Relaxed structures: Cmcm ZrSi2(021) on Fm-3m TiC(100)

3 cells of ZrSi2(021) on 10 of TiC(100), with [11-2] along [010]; the film is strained by +2.9% and −0.4% in the plane and −0.2% along its normal. The learned potential PET-MAD placed the film on the substrate, for up to three pairs of terminations. DFT then relaxed up to 6 Å on each side of the interface, with the rest of the substrate held and the rest of the film rigid, and the same atoms of each slab alone.

The interface (60 C, 48 Si, 60 Ti and 24 Zr atoms), relaxed in r2SCAN+rVV10:
192
Lattice="-6.1178 6.1178 0 -9.1767 -6.1178 0 0 0 38.4" pbc="T T F"
C -9.178 -3.059 6.968
C -6.119 -3.059 6.968
C -12.236 0 6.968
C -9.178 0 6.968
C -6.119 0 6.968
C -3.06 0 6.968
C -0.001 0 6.968
C -9.178 3.059 6.968
C -6.119 3.059 6.968
C -3.06 3.059 6.968
Ti -7.649 -4.588 7.068
Ti -10.708 -1.529 7.068
Ti -7.649 -1.529 7.068
Ti -4.59 -1.529 7.068
Ti -10.708 1.53 7.068
Ti -7.649 1.53 7.068
Ti -4.59 1.53 7.068
Ti -1.531 1.53 7.068
Ti -7.649 4.589 7.068
Ti -4.59 4.589 7.068
C -7.649 -4.589 9.141
C -10.708 -1.53 9.141
C -7.649 -1.53 9.141
C -4.59 -1.53 9.141
C -10.708 1.529 9.141
C -7.649 1.529 9.141
C -4.59 1.529 9.141
C -1.531 1.529 9.141
C -7.649 4.588 9.141
C -4.59 4.588 9.141
Ti -9.178 -3.057 9.158
Ti -6.119 -3.057 9.158
Ti -12.237 0.002 9.158
Ti -9.178 0.002 9.158
Ti -6.119 0.002 9.158
Ti -3.06 0.002 9.158
Ti -0.001 0.002 9.158
Ti -9.178 3.061 9.158
Ti -6.119 3.061 9.158
Ti -3.06 3.061 9.158
Ti -7.648 -4.586 11.302
C -9.177 -3.06 11.294
C -6.118 -3.06 11.294
Ti -10.707 -1.527 11.302
Ti -7.648 -1.527 11.302
Ti -4.589 -1.527 11.302
C -12.236 -0.001 11.294
C -9.177 -0.001 11.294
C -6.118 -0.001 11.294
C -3.059 -0.001 11.294
C 0 -0.001 11.294
Ti -10.707 1.532 11.302
Ti -7.648 1.532 11.302
Ti -4.589 1.532 11.302
Ti -1.531 1.532 11.302
C -9.177 3.058 11.294
C -6.118 3.058 11.294
C -3.059 3.058 11.294
Ti -7.648 4.591 11.302
Ti -4.589 4.591 11.302
Ti -9.175 -3.06 13.444
Ti -6.111 -3.058 13.446
C -7.656 -1.533 13.441
Ti -12.234 -0.002 13.448
Ti -9.181 0.004 13.446
Ti -6.125 -0.005 13.44
Ti -3.056 0 13.449
Ti -0.004 -0.002 13.444
C -4.586 1.529 13.437
Ti -6.125 3.071 13.447
Ti -3.064 3.057 13.438
C -7.646 -4.591 13.493
C -13.767 -1.525 13.475
C -10.707 -1.528 13.48
C -4.593 -1.538 13.471
C -10.71 1.537 13.472
C -7.656 1.536 13.464
C -1.526 1.523 13.483
Ti -9.183 3.058 13.45
C -7.641 4.597 13.48
Ti -4.616 1.507 15.539
Ti -10.697 -4.592 15.595
Ti -7.633 -4.605 15.552
C -9.176 -3.081 15.638
Ti -10.709 -1.544 15.565
Ti -7.645 -1.535 15.57
Ti -4.591 -1.54 15.588
C -9.196 0.014 15.618
C -6.133 -0.006 15.576
C -3.051 -0.013 15.629
Ti -10.713 1.536 15.617
Ti -7.659 1.552 15.573
C -9.174 3.073 15.642
C -6.13 3.071 15.614
C -3.057 3.054 15.593
Ti -7.637 4.604 15.602
Ti -4.601 4.601 15.598
C -9.168 -6.102 15.726
C -6.126 -3.078 15.671
C -12.238 -0.005 15.658
C -7.688 -1.5 17.616
Ti -6.157 -0.001 17.629
C -4.631 1.492 17.595
Ti -3.175 2.988 17.594
Ti -9.109 -3.025 17.68
Ti -12.181 -0.097 17.719
Ti -3.117 -0.021 17.698
Ti -9.171 0.068 17.666
Ti -6.113 3.032 17.688
Ti -9.145 3.106 17.705
Ti -6.102 -3.027 17.776
Ti -15.284 -0.002 17.821
C -7.635 1.545 17.843
C -4.632 -1.522 17.869
C -10.693 1.576 17.856
C -4.566 4.524 17.883
C -7.627 4.607 17.925
C -10.675 -1.552 17.99
C -1.59 1.551 18.078
C -7.602 -4.628 18.353
Si -7.736 -1.212 19.424
Si -4.691 1.285 19.419
Si -10.832 -2.937 19.459
Si -10.209 1.959 19.686
Si -7.099 4.346 19.759
Si -13.114 0.439 19.948
Zr -7.389 1.526 20.317
Zr -5.197 -1.436 20.361
Zr -2.271 0.665 20.518
Zr -4.304 3.791 20.498
Zr -8.359 -3.549 20.593
Zr -10.343 -0.541 20.664
Si -15.022 -0.093 21.302
Si -11.88 1.985 21.399
Si -8.833 4.094 21.369
Si -10.769 -3.203 21.769
Si -7.599 -1.226 21.777
Si -4.621 0.837 21.758
Si -11.989 -1.331 22.634
Si -8.853 0.668 22.585
Si -5.858 2.708 22.566
Si -4.708 -2.416 23.015
Si -1.673 -0.396 23.026
Si -7.784 -4.468 23.096
Zr -9.274 -2.107 23.701
Zr -6.217 -0.068 23.71
Zr -3.176 1.961 23.701
Zr -11.268 1.02 23.928
Zr -8.225 3.039 23.9
Zr -5.185 5.08 23.912
Si -9.739 -4.794 24.627
Si -6.681 -2.755 24.627
Si -3.622 -0.715 24.627
Si -11.666 -1.814 24.97
Si -8.607 0.225 24.97
Si -5.548 2.265 24.97
Si -12.861 0.065 25.93
Si -9.803 2.105 25.93
Si -6.744 4.144 25.93
Si -8.671 -3.075 26.275
Si -5.612 -1.035 26.275
Si -2.554 1.004 26.275
Zr -10.169 -0.742 26.945
Zr -7.111 1.298 26.945
Zr -4.052 3.337 26.945
Zr -9.13 -5.75 27.199
Zr -6.071 -3.711 27.199
Zr -3.012 -1.672 27.199
Si -10.624 -3.425 27.855
Si -7.565 -1.386 27.855
Si -4.506 0.653 27.855
Si -12.538 -0.459 28.275
Si -9.479 1.58 28.275
Si -6.42 3.62 28.275
Si -7.612 -4.704 29.214
Si -4.553 -2.664 29.214
Si -1.494 -0.625 29.214
Si -9.592 -1.652 29.602
Si -6.533 0.387 29.602
Si -3.474 2.426 29.602
Zr -11.102 0.709 30.296
Zr -8.043 2.748 30.296
Zr -4.984 4.787 30.296
Zr -10.032 -4.349 30.443
Zr -6.973 -2.31 30.443
Zr -3.914 -0.271 30.443
Si -11.498 -2.1 31.062
Si -8.439 -0.06 31.062
Si -5.38 1.979 31.062
Si -7.507 -4.864 31.525
Si -4.448 -2.825 31.525
Si -1.389 -0.785 31.525

The strained slab of Cmcm ZrSi2(021) alone (48 Si and 24 Zr atoms), relaxed in r2SCAN+rVV10:
72
Lattice="-6.1178 6.1178 0 -9.1767 -6.1178 0 0 0 25.6" pbc="T T F"
Si -10.933 -2.991 6.714
Si -7.874 -0.952 6.714
Si -4.816 1.088 6.714
Si -13.056 0.344 7.132
Si -9.997 2.383 7.132
Si -6.938 4.422 7.132
Zr -8.416 -3.508 7.824
Zr -5.357 -1.469 7.824
Zr -2.298 0.57 7.824
Zr -10.371 -0.433 7.966
Zr -7.312 1.606 7.966
Zr -4.253 3.646 7.966
Si -14.955 -0.092 8.624
Si -11.896 1.947 8.624
Si -8.837 3.987 8.624
Si -10.846 -3.112 9.018
Si -7.787 -1.073 9.018
Si -4.729 0.966 9.018
Si -12.018 -1.274 9.968
Si -8.959 0.766 9.968
Si -5.9 2.805 9.968
Si -7.801 -4.452 10.377
Si -4.742 -2.413 10.377
Si -1.683 -0.374 10.377
Zr -9.305 -2.121 11.035
Zr -6.246 -0.082 11.035
Zr -3.187 1.957 11.035
Zr -11.316 1.027 11.316
Zr -8.258 3.066 11.316
Zr -5.199 5.106 11.316
Si -9.761 -4.797 11.98
Si -6.702 -2.758 11.98
Si -3.643 -0.718 11.98
Si -11.687 -1.817 12.323
Si -8.628 0.222 12.323
Si -5.569 2.262 12.323
Si -12.883 0.063 13.283
Si -9.824 2.102 13.283
Si -6.765 4.141 13.283
Si -8.693 -3.077 13.627
Si -5.634 -1.038 13.627
Si -2.575 1.001 13.627
Zr -10.191 -0.744 14.298
Zr -7.132 1.295 14.298
Zr -4.073 3.334 14.298
Zr -9.151 -5.753 14.552
Zr -6.093 -3.714 14.552
Zr -3.034 -1.675 14.552
Si -10.645 -3.428 15.208
Si -7.587 -1.389 15.208
Si -4.528 0.651 15.208
Si -12.559 -0.462 15.628
Si -9.5 1.577 15.628
Si -6.442 3.617 15.628
Si -7.633 -4.707 16.567
Si -4.575 -2.667 16.567
Si -1.516 -0.628 16.567
Si -9.614 -1.655 16.954
Si -6.555 0.384 16.954
Si -3.496 2.424 16.954
Zr -11.123 0.706 17.649
Zr -8.064 2.745 17.649
Zr -5.005 4.784 17.649
Zr -10.053 -4.352 17.796
Zr -6.994 -2.313 17.796
Zr -3.935 -0.274 17.796
Si -11.519 -2.103 18.415
Si -8.46 -0.063 18.415
Si -5.401 1.976 18.415
Si -7.528 -4.867 18.878
Si -4.469 -2.828 18.878
Si -1.41 -0.788 18.878
